Relaxed structures from a DFT study of LiNbO3 (R3c); LiNbO3-type structure, in shear on (11-20) along [1-100]

They can include metastable forms, forms that only their symmetry keeps from distorting, and reference structures, such as a clean host or a free molecule. Many lattices were held, and may come from another functional.

The crystal (2 Li, 2 Nb and 6 O atoms), relaxed in r2SCAN with its shear strain held at 1.4% and its other strains free:
10
Lattice="1.5176 -4.622 2.5687 -2.966 -4.6282 0 1.4457 -4.6344 -2.5687" pbc="T T T"
O 0.131 -5.505 -1.563
O -1.346 -7.821 -0.988
O 1.518 -7.825 -0.652
Li 0.005 -10.859 -0.002
Nb -0.011 -6.941 -0.014
Li -0.008 -3.917 0.001
O -1.428 -5.495 0.655
O 1.304 -5.508 0.922
O -0.183 -7.805 1.655
Nb -1.44 -9.249 2.554

The crystal (2 Li, 2 Nb and 6 O atoms), relaxed in r2SCAN with its shear strain held at 3.5% and its other strains free:
10
Lattice="1.5658 -4.6132 2.5711 -2.9701 -4.6289 0 1.386 -4.6446 -2.5711" pbc="T T T"
O 0.093 -5.508 -1.552
O -1.373 -7.83 -0.975
O 1.496 -7.837 -0.651
Li 0.004 -10.86 -0.004
Nb -0.033 -6.942 -0.034
Li -0.024 -3.917 0.005
O -1.422 -5.487 0.656
O 1.327 -5.516 0.93
O -0.166 -7.788 1.663
Nb -1.386 -9.241 2.534

The crystal (2 Li, 2 Nb and 6 O atoms), relaxed in r2SCAN with its shear strain held at 7% and its other strains free:
10
Lattice="1.6335 -4.6033 2.5801 -2.9841 -4.6328 0 1.2739 -4.6623 -2.5801" pbc="T T T"
O 0.018 -5.519 -1.542
O -1.436 -7.844 -0.959
O 1.437 -7.863 -0.651
Nb -0.091 -6.948 -0.06
Li -0.023 -10.868 -0.008
Li -0.051 -3.922 0.016
O -1.425 -5.479 0.661
O 1.354 -5.527 0.942
O -0.15 -7.768 1.673
Nb -1.324 -9.235 2.507

The crystal (2 Li, 2 Nb and 6 O atoms), relaxed in r2SCAN with its shear strain held at 10.5% and its other strains free:
10
Lattice="1.6902 -4.5928 2.5952 -3.0042 -4.6395 0 1.1508 -4.6862 -2.5952" pbc="T T T"
O -0.068 -5.537 -1.539
O -1.512 -7.862 -0.946
O 1.36 -7.895 -0.651
Nb -0.168 -6.96 -0.08
Li -0.071 -10.879 -0.013
Li -0.081 -3.937 0.031
O -1.438 -5.474 0.666
O 1.371 -5.531 0.955
O -0.147 -7.752 1.684
Nb -1.286 -9.231 2.488

The crystal (2 Li, 2 Nb and 6 O atoms), relaxed in r2SCAN with its shear strain held at 14% and its other strains free:
10
Lattice="1.7287 -4.5765 2.6163 -3.0417 -4.6508 0 1.0096 -4.7252 -2.6163" pbc="T T T"
O -0.173 -5.575 -1.547
O -1.622 -7.888 -0.933
O 1.249 -7.937 -0.653
Nb -0.281 -6.983 -0.099
Li -0.154 -10.893 -0.023
Li -0.124 -3.964 0.061
O -1.469 -5.474 0.671
O 1.375 -5.525 0.971
O -0.173 -7.741 1.695
Nb -1.29 -9.225 2.473

The crystal (2 Li, 2 Nb and 6 O atoms), relaxed in r2SCAN with its shear strain held at 15.75% and its other strains free:
10
Lattice="1.7474 -4.5681 2.6281 -3.0614 -4.6599 0 0.9384 -4.7518 -2.6281" pbc="T T T"
O -0.227 -5.606 -1.556
O -1.683 -7.91 -0.926
O 1.187 -7.968 -0.654
Nb -0.341 -7.003 -0.109
Li -0.194 -10.905 -0.033
Li -0.144 -3.982 0.081
O -1.483 -5.476 0.673
O 1.384 -5.518 0.981
O -0.189 -7.735 1.701
Nb -1.292 -9.224 2.47

The crystal (2 Li, 2 Nb and 6 O atoms), relaxed in r2SCAN with its shear strain held at 21% and its other strains free:
10
Lattice="1.834 -4.555 2.6743 -3.1706 -4.7053 0 0.7553 -4.8556 -2.6743" pbc="T T T"
O -0.338 -5.783 -1.591
O -1.973 -8.047 -0.959
O 0.905 -8.194 -0.618
Nb -0.586 -7.153 -0.206
Li -0.263 -10.83 -0.125
Li 0 -4.232 0.268
O -1.531 -5.471 0.624
O 1.542 -5.417 1.043
O -0.403 -7.639 1.694
Nb -1.273 -9.196 2.542

The crystal (2 Li, 2 Nb and 6 O atoms), relaxed in r2SCAN with its shear strain held at 19.25% and its other strains free:
10
Lattice="1.7753 -4.547 2.6546 -3.1261 -4.6848 0 0.7866 -4.8226 -2.6546" pbc="T T T"
O -0.349 -5.694 -1.575
O -1.855 -7.975 -0.924
O 1.015 -8.065 -0.656
Li -0.289 -10.907 -0.067
Nb -0.502 -7.069 -0.144
Li -0.171 -4.046 0.145
O -1.532 -5.489 0.673
O 1.42 -5.486 1.011
O -0.272 -7.715 1.709
Nb -1.323 -9.215 2.482

The crystal (2 Li, 2 Nb and 6 O atoms), relaxed in r2SCAN with its shear strain held at 17.5% and its other strains free:
10
Lattice="1.7639 -4.5586 2.6413 -3.0888 -4.67 0 0.8651 -4.7815 -2.6413" pbc="T T T"
O -0.284 -5.643 -1.566
O -1.757 -7.937 -0.922
O 1.111 -8.008 -0.655
Nb -0.412 -7.028 -0.123
Li -0.236 -10.904 -0.049
Li -0.158 -4.009 0.109
O -1.504 -5.479 0.674
O 1.398 -5.507 0.994
O -0.222 -7.726 1.706
Nb -1.302 -9.221 2.473

The crystal (2 Li, 2 Nb and 6 O atoms), relaxed in PBEsol with its shear strain held at 1.4% and its other strains free:
10
Lattice="1.5172 -4.6041 2.5683 -2.9658 -4.6096 0 1.4453 -4.6151 -2.5683" pbc="T T T"
O 0.138 -5.488 -1.557
O -1.338 -7.796 -0.996
O 1.52 -7.798 -0.642
Li 0.003 -10.809 0.002
Nb -0.011 -6.903 -0.015
Li -0.006 -3.894 0.003
O -1.428 -5.48 0.645
O 1.292 -5.492 0.924
O -0.191 -7.78 1.65
Nb -1.44 -9.202 2.553

The crystal (2 Li, 2 Nb and 6 O atoms), relaxed in PBEsol with its shear strain held at 3.5% and its other strains free:
10
Lattice="1.5664 -4.5977 2.5703 -2.9685 -4.6104 0 1.3866 -4.6231 -2.5703" pbc="T T T"
O 0.101 -5.489 -1.546
O -1.365 -7.803 -0.984
O 1.499 -7.811 -0.64
Li 0.005 -10.811 0
Nb -0.031 -6.904 -0.034
Li -0.019 -3.895 0.004
O -1.422 -5.472 0.649
O 1.315 -5.501 0.931
O -0.17 -7.764 1.658
Nb -1.384 -9.196 2.533

The crystal (2 Li, 2 Nb and 6 O atoms), relaxed in PBEsol with its shear strain held at 7% and its other strains free:
10
Lattice="1.6349 -4.5894 2.5787 -2.981 -4.614 0 1.2754 -4.6386 -2.5787" pbc="T T T"
O 0.027 -5.494 -1.534
O -1.424 -7.816 -0.97
O 1.444 -7.834 -0.639
Nb -0.087 -6.91 -0.06
Li -0.021 -10.818 -0.004
Li -0.044 -3.901 0.014
O -1.425 -5.465 0.656
O 1.34 -5.513 0.943
O -0.15 -7.745 1.667
Nb -1.319 -9.192 2.506

The crystal (2 Li, 2 Nb and 6 O atoms), relaxed in PBEsol with its shear strain held at 10.5% and its other strains free:
10
Lattice="1.6897 -4.5805 2.5925 -3.0009 -4.6195 0 1.1504 -4.6584 -2.5925" pbc="T T T"
O -0.06 -5.51 -1.532
O -1.502 -7.831 -0.958
O 1.367 -7.861 -0.639
Nb -0.167 -6.92 -0.08
Li -0.073 -10.826 -0.012
Li -0.075 -3.915 0.034
O -1.439 -5.46 0.663
O 1.352 -5.516 0.954
O -0.144 -7.73 1.677
Nb -1.284 -9.189 2.484

The crystal (2 Li, 2 Nb and 6 O atoms), relaxed in PBEsol with its shear strain held at 14% and its other strains free:
10
Lattice="1.7333 -4.5674 2.6116 -3.0288 -4.6314 0 1.0143 -4.6954 -2.6116" pbc="T T T"
O -0.159 -5.546 -1.541
O -1.599 -7.86 -0.945
O 1.269 -7.899 -0.64
Nb -0.268 -6.943 -0.097
Li -0.145 -10.848 -0.023
Li -0.115 -3.942 0.063
O -1.461 -5.458 0.671
O 1.36 -5.513 0.968
O -0.154 -7.72 1.688
Nb -1.273 -9.187 2.468

The crystal (2 Li, 2 Nb and 6 O atoms), relaxed in PBEsol with its shear strain held at 21% and its other strains free:
10
Lattice="1.8235 -4.5369 2.6753 -3.1899 -4.6865 0 0.7451 -4.8362 -2.6753" pbc="T T T"
O -0.322 -5.791 -1.588
O -2.013 -8.027 -0.97
O 0.859 -8.204 -0.586
Nb -0.625 -7.135 -0.211
Li -0.278 -10.736 -0.14
Li -0.001 -4.229 0.277
O -1.539 -5.441 0.603
O 1.551 -5.384 1.044
O -0.455 -7.585 1.697
Nb -1.303 -9.144 2.55

The crystal (2 Li, 2 Nb and 6 O atoms), relaxed in PBEsol with its shear strain held at 19.25% and its other strains free:
10
Lattice="1.7653 -4.5299 2.6511 -3.1185 -4.6638 0 0.7767 -4.7978 -2.6511" pbc="T T T"
O -0.35 -5.666 -1.57
O -1.842 -7.941 -0.927
O 1.029 -8.01 -0.645
Li -0.31 -10.881 -0.054
Nb -0.505 -7.022 -0.131
Li -0.199 -4 0.119
O -1.535 -5.471 0.678
O 1.384 -5.479 1.006
O -0.249 -7.7 1.707
Nb -1.337 -9.174 2.468

The crystal (2 Li, 2 Nb and 6 O atoms), relaxed in PBEsol with its shear strain held at 17.5% and its other strains free:
10
Lattice="1.7628 -4.5456 2.6362 -3.0769 -4.6494 0 0.8641 -4.7532 -2.6362" pbc="T T T"
O -0.277 -5.61 -1.557
O -1.736 -7.904 -0.932
O 1.13 -7.963 -0.643
Nb -0.404 -6.985 -0.117
Li -0.239 -10.865 -0.041
Li -0.163 -3.977 0.098
O -1.501 -5.463 0.678
O 1.373 -5.498 0.989
O -0.2 -7.706 1.701
Nb -1.296 -9.182 2.462

The crystal (2 Li, 2 Nb and 6 O atoms), relaxed in RPBE with its shear strain held at 1.4% and its other strains free:
10
Lattice="1.5507 -4.7088 2.626 -3.0335 -4.7279 0 1.4772 -4.7469 -2.626" pbc="T T T"
O 0.176 -5.625 -1.587
O -1.339 -7.986 -1.012
O 1.531 -7.992 -0.627
Li 0.005 -11.097 -0.005
Nb -0.015 -7.109 -0.02
Li -0.011 -4.005 -0.003
O -1.474 -5.601 0.631
O 1.313 -5.616 0.98
O -0.222 -7.955 1.663
Nb -1.472 -9.454 2.606

The crystal (2 Li, 2 Nb and 6 O atoms), relaxed in RPBE with its shear strain held at 3.5% and its other strains free:
10
Lattice="1.5983 -4.6837 2.6294 -3.042 -4.7298 0 1.4146 -4.776 -2.6294" pbc="T T T"
O 0.138 -5.64 -1.569
O -1.375 -8.001 -0.992
O 1.498 -8.016 -0.626
Li -0.002 -11.101 -0.011
Nb -0.044 -7.113 -0.048
Li -0.03 -4.007 -0.005
O -1.469 -5.588 0.632
O 1.347 -5.62 0.993
O -0.219 -7.926 1.677
Nb -1.418 -9.431 2.58

The crystal (2 Li, 2 Nb and 6 O atoms), relaxed in RPBE with its shear strain held at 7% and its other strains free:
10
Lattice="1.6378 -4.6535 2.6444 -3.0899 -4.737 0 1.2703 -4.8204 -2.6444" pbc="T T T"
O 0.035 -5.672 -1.559
O -1.496 -8.028 -0.965
O 1.384 -8.06 -0.623
Nb -0.162 -7.126 -0.079
Li -0.112 -11.111 -0.031
Li -0.089 -4.021 0.007
O -1.499 -5.576 0.633
O 1.363 -5.62 1.012
O -0.264 -7.893 1.698
Nb -1.42 -9.407 2.552

The crystal (2 Li, 2 Nb and 6 O atoms), relaxed in RPBE with its shear strain held at 10.5% and its other strains free:
10
Lattice="1.6508 -4.6214 2.67 -3.1657 -4.7532 0 1.0995 -4.8851 -2.67" pbc="T T T"
O -0.09 -5.736 -1.563
O -1.665 -8.07 -0.94
O 1.222 -8.124 -0.614
Li -0.292 -11.139 -0.063
Nb -0.329 -7.159 -0.104
Li -0.17 -4.044 0.027
O -1.558 -5.575 0.633
O 1.358 -5.606 1.036
O -0.349 -7.872 1.72
Nb -1.487 -9.389 2.537

The crystal (2 Li, 2 Nb and 6 O atoms), relaxed in RPBE with its shear strain held at 17.5% and its other strains free:
10
Lattice="1.8033 -4.6059 2.7243 -3.3064 -4.8063 0 0.8845 -5.0066 -2.7243" pbc="T T T"
O -0.155 -5.939 -1.559
O -1.973 -8.214 -0.978
O 0.906 -8.426 -0.566
Li -0.419 -11.067 -0.182
Nb -0.572 -7.339 -0.212
Li 0.023 -4.319 0.25
O -1.601 -5.532 0.55
O 1.569 -5.504 1.101
O -0.61 -7.747 1.711
Nb -1.419 -9.373 2.61

The crystal (2 Li, 2 Nb and 6 O atoms), relaxed in RPBE with its shear strain held at 12.25% and its other strains free:
10
Lattice="1.6525 -4.6047 2.6846 -3.211 -4.7659 0 1.0093 -4.9272 -2.6846" pbc="T T T"
O -0.157 -5.78 -1.568
O -1.764 -8.098 -0.929
O 1.13 -8.165 -0.609
Li -0.397 -11.167 -0.08
Nb -0.424 -7.185 -0.115
Li -0.213 -4.061 0.038
O -1.594 -5.58 0.632
O 1.356 -5.595 1.05
O -0.402 -7.866 1.731
Nb -1.532 -9.384 2.535

The crystal (2 Li, 2 Nb and 6 O atoms), relaxed in RPBE with its shear strain held at 15.75% and its other strains free:
10
Lattice="1.7525 -4.6074 2.7061 -3.2792 -4.8015 0 0.9256 -4.9956 -2.7061" pbc="T T T"
O -0.171 -5.861 -1.543
O -1.902 -8.181 -0.979
O 0.992 -8.322 -0.6
Nb -0.521 -7.294 -0.193
Li -0.451 -11.168 -0.138
Li -0.032 -4.269 0.19
O -1.613 -5.572 0.595
O 1.487 -5.537 1.087
O -0.532 -7.807 1.705
Nb -1.453 -9.384 2.582

The crystal (2 Li, 2 Nb and 6 O atoms), relaxed in RPBE with its shear strain held at 14.87% and its other strains free:
10
Lattice="1.72 -4.6037 2.6992 -3.2633 -4.7924 0 0.9392 -4.9811 -2.6992" pbc="T T T"
O -0.181 -5.829 -1.545
O -1.869 -8.153 -0.968
O 1.027 -8.269 -0.607
Nb -0.502 -7.26 -0.173
Li -0.458 -11.189 -0.119
Li -0.085 -4.214 0.15
O -1.617 -5.582 0.612
O 1.435 -5.552 1.075
O -0.493 -7.829 1.711
Nb -1.483 -9.382 2.563

The crystal (2 Li, 2 Nb and 6 O atoms), relaxed in RPBE with its shear strain held at 14.44% and its other strains free:
10
Lattice="1.6667 -4.5902 2.7013 -3.2682 -4.7861 0 0.9085 -4.982 -2.7013" pbc="T T T"
O -0.227 -5.833 -1.565
O -1.884 -8.139 -0.93
O 1.014 -8.232 -0.605
Li -0.512 -11.201 -0.106
Nb -0.533 -7.231 -0.139
Li -0.225 -4.118 0.073
O -1.638 -5.59 0.629
O 1.371 -5.574 1.068
O -0.476 -7.856 1.735
Nb -1.569 -9.381 2.542

The crystal (2 Li, 2 Nb and 6 O atoms), relaxed in RPBE with its shear strain held at 14% and its other strains free:
10
Lattice="1.6604 -4.5911 2.6986 -3.2582 -4.7816 0 0.9253 -4.9722 -2.6986" pbc="T T T"
O -0.217 -5.825 -1.568
O -1.864 -8.13 -0.928
O 1.033 -8.218 -0.605
Li -0.494 -11.193 -0.1
Nb -0.517 -7.22 -0.134
Li -0.229 -4.104 0.065
O -1.631 -5.587 0.63
O 1.366 -5.577 1.064
O -0.463 -7.858 1.736
Nb -1.568 -9.379 2.539
